Relaxed surfaces of PaCaSb2 (P4/mmm)

Miller indices refer to the conventional cell with roughly a = 4.5 Å, c = 6.3 Å. A slab's termination, or an adsorbate's site, needn't be the most stable one. Unless it was free, the lattice is the bulk crystal's, which may come from another functional.

A (110) slab (8 Ca, 8 Pa and 16 Sb atoms), relaxed in r2SCAN:
32
Lattice="8.8724 0 0 0.1171 8.8716 0 0 0 24.9682" pbc="T T F"
Sb 4.537 0.099 7.473
Sb 0.159 4.535 7.473
Sb 0.086 0.085 7.768
Ca 6.785 2.318 7.815
Sb 4.58 4.52 7.768
Ca 2.407 6.754 7.815
Pa 2.332 2.301 7.874
Pa 6.826 6.737 7.874
Ca 4.582 0.144 10.798
Ca 0.204 4.58 10.798
Pa 0.149 0.147 10.891
Sb 2.395 2.363 10.931
Pa 4.644 4.583 10.891
Sb 6.889 6.799 10.931
Sb 6.831 2.363 10.966
Sb 2.453 6.799 10.966
Sb 0.189 0.186 14.037
Sb 4.625 0.186 14.002
Sb 0.247 4.622 14.002
Sb 4.683 4.622 14.037
Pa 2.434 2.402 14.077
Pa 6.929 6.838 14.077
Ca 6.874 2.406 14.17
Ca 2.496 6.841 14.17
Pa 0.252 0.248 17.094
Pa 4.747 4.684 17.094
Ca 4.671 0.232 17.153
Sb 2.498 2.465 17.201
Ca 0.293 4.667 17.153
Sb 6.992 6.901 17.201
Sb 6.919 2.45 17.495
Sb 2.541 6.886 17.495

A (001) slab (4 Ca, 4 Pa and 8 Sb atoms), relaxed in r2SCAN with the first 8 atoms held:
16
Lattice="4.3981 0 0 0 9.0633 0 0 0 24.8482" pbc="T T F"
Sb 0 0 10.866
Ca 2.199 2.266 10.866
Sb 0 4.532 10.866
Ca 2.199 6.797 10.866
Pa 0 0 13.982
Sb 2.199 2.266 13.982
Pa 0 4.532 13.982
Sb 2.199 6.797 13.982
Sb 2.199 2.266 7.518
Sb 2.199 6.797 7.518
Pa 0 0 7.896
Pa 0 4.532 7.896
Sb 0 0 16.994
Sb 0 4.532 16.994
Ca 2.199 2.266 17.142
Ca 2.199 6.797 17.142
